Relaxed surfaces of Ti2Cu2P3 (R-3m)

Miller indices refer to the conventional cell with roughly a = 3.6 Å, c = 26.7 Å. A slab's termination, or an adsorbate's site, needn't be the most stable one. Unless it was free, the lattice is the bulk crystal's, which may come from another functional.

A (01-15) slab with H2O added as an adsorbate (Cu16H2OP24Ti16), relaxed in r2SCAN with the first 28 atoms held:
59
Lattice="7.2725 0 0 1.8181 10.3649 0 0 0 24.538" pbc="T T F"
P 1.818 1.695 6.331
P 5.454 1.695 6.331
Cu 3.636 2.965 6.583
Cu 7.273 2.965 6.583
Ti 3.636 0.077 7.005
Ti 7.273 0.077 7.005
P 3.636 8.69 6.983
P 7.273 8.69 6.983
P 3.636 5.304 7.052
P 7.273 5.304 7.052
Ti 1.818 7.036 7.421
Ti 5.454 7.036 7.421
Cu 1.818 4.187 7.752
Cu 5.454 4.187 7.752
Cu 1.818 1.665 8.643
Cu 5.454 1.665 8.643
P 3.636 0.355 9.339
P 7.273 0.355 9.339
Ti 3.636 8.872 9.591
Ti 7.273 8.872 9.591
Ti 3.636 5.428 9.811
Ti 7.273 5.428 9.811
P 1.818 7.172 9.767
P 5.454 7.172 9.767
P 1.818 3.632 9.939
P 5.454 3.632 9.939
Cu 3.636 2.391 10.483
Cu 7.273 2.391 10.483
Cu 3.646 0.002 11.552
Cu 7.259 0.001 11.551
P 3.636 9.131 12.078
P 7.271 9.12 12.1
Ti 1.824 7.323 12.233
Ti 5.452 7.322 12.234
P 3.632 5.585 12.273
P 7.277 5.587 12.3
Ti 5.465 3.904 12.448
Ti 1.807 3.886 12.452
P 3.667 2.035 12.693
P 7.242 2.033 12.697
Cu 1.819 0.771 13.331
Cu 5.455 0.675 13.462
Cu 7.273 8.491 14.253
Cu 3.633 8.672 14.288
Ti 3.639 5.74 14.615
Ti 7.268 5.686 14.723
Ti 3.621 2.318 15.019
Ti 7.295 2.305 15.029
P 1.833 4.051 15.049
P 5.436 4.054 15.043
P 1.854 7.482 14.966
P 5.418 7.484 14.958
Cu 5.518 9.808 15.44
Cu 1.748 9.802 15.451
P 1.814 0.634 15.635
P 5.452 0.772 15.794
O 7.27 5.889 17.005
H 6.502 6.449 17.185
H 8.04 6.447 17.183

A (01-15) slab with NH3 added as an adsorbate (Cu16H3NP24Ti16), relaxed in r2SCAN with the first 28 atoms held:
60
Lattice="7.2725 0 0 1.8181 10.3649 0 0 0 24.538" pbc="T T F"
P 1.818 1.695 6.331
P 5.454 1.695 6.331
Cu 3.636 2.965 6.583
Cu 7.273 2.965 6.583
Ti 3.636 0.077 7.005
Ti 7.273 0.077 7.005
P 3.636 8.69 6.983
P 7.273 8.69 6.983
P 3.636 5.304 7.052
P 7.273 5.304 7.052
Ti 1.818 7.036 7.421
Ti 5.454 7.036 7.421
Cu 1.818 4.187 7.752
Cu 5.454 4.187 7.752
Cu 1.818 1.665 8.643
Cu 5.454 1.665 8.643
P 3.636 0.355 9.339
P 7.273 0.355 9.339
Ti 3.636 8.872 9.591
Ti 7.273 8.872 9.591
Ti 3.636 5.428 9.811
Ti 7.273 5.428 9.811
P 1.818 7.172 9.767
P 5.454 7.172 9.767
P 1.818 3.632 9.939
P 5.454 3.632 9.939
Cu 3.636 2.391 10.483
Cu 7.273 2.391 10.483
Cu 0.009 0.003 11.552
Cu 3.624 0.003 11.551
P 3.635 9.123 12.098
P 7.272 9.132 12.078
Ti 1.82 7.319 12.235
Ti 5.456 7.322 12.234
P 3.641 5.589 12.302
P 7.268 5.587 12.271
Ti 1.83 3.907 12.45
Ti 5.442 3.89 12.454
P 3.604 2.034 12.697
P 7.304 2.036 12.693
Cu 5.455 0.771 13.333
Cu 1.818 0.674 13.466
Cu 3.637 8.503 14.252
Cu 7.269 8.676 14.289
Ti 7.275 5.747 14.609
Ti 3.631 5.712 14.751
P 1.782 7.487 14.946
Ti 3.659 2.312 15.022
Ti 7.255 2.319 15.017
P 1.798 4.057 15.047
P 5.489 7.485 14.954
P 5.471 4.054 15.054
Cu 1.882 9.813 15.436
Cu 5.384 9.807 15.447
P 5.449 0.64 15.64
P 1.816 0.779 15.802
N 3.627 5.94 17.029
H 3.632 6.925 17.272
H 2.8 5.518 17.436
H 4.444 5.508 17.446

A (01-15) slab with NH3 added as an adsorbate (Cu16H3NP24Ti16), relaxed in r2SCAN with the first 28 atoms held:
60
Lattice="7.2725 0 0 1.8181 10.3649 0 0 0 24.538" pbc="T T F"
P 1.818 1.695 6.331
P 5.454 1.695 6.331
Cu 3.636 2.965 6.583
Cu 7.273 2.965 6.583
Ti 3.636 0.077 7.005
Ti 7.273 0.077 7.005
P 3.636 8.69 6.983
P 7.273 8.69 6.983
P 3.636 5.304 7.052
P 7.273 5.304 7.052
Ti 1.818 7.036 7.421
Ti 5.454 7.036 7.421
Cu 1.818 4.187 7.752
Cu 5.454 4.187 7.752
Cu 1.818 1.665 8.643
Cu 5.454 1.665 8.643
P 3.636 0.355 9.339
P 7.273 0.355 9.339
Ti 3.636 8.872 9.591
Ti 7.273 8.872 9.591
Ti 3.636 5.428 9.811
Ti 7.273 5.428 9.811
P 1.818 7.172 9.767
P 5.454 7.172 9.767
P 1.818 3.632 9.939
P 5.454 3.632 9.939
Cu 3.636 2.391 10.483
Cu 7.273 2.391 10.483
Cu 1.816 10.345 11.55
Cu 5.452 10.349 11.551
P 3.637 9.116 12.127
P 7.269 9.116 12.125
Ti 1.82 7.332 12.235
Ti 5.456 7.334 12.238
P 3.636 5.583 12.27
P 7.272 5.584 12.269
Ti 1.816 3.878 12.445
Ti 5.455 3.88 12.446
P 3.637 2.034 12.69
P 7.272 2.043 12.69
Cu 1.812 0.761 13.342
Cu 5.461 0.758 13.343
Cu 3.692 8.656 14.369
Cu 7.215 8.654 14.365
Ti 3.63 5.715 14.61
Ti 7.278 5.716 14.609
P 1.817 7.465 14.945
Ti 3.638 2.292 15.023
Ti 7.272 2.286 15.037
P 5.454 7.409 14.972
P 1.816 4.048 15.069
P 5.455 4.046 15.062
Cu 1.814 9.775 15.499
P 1.838 0.636 15.63
P 5.43 0.639 15.629
Cu 5.453 9.671 15.968
N 5.505 9.035 17.984
H 6.331 8.466 18.131
H 4.696 8.463 18.195
H 5.529 9.803 18.644
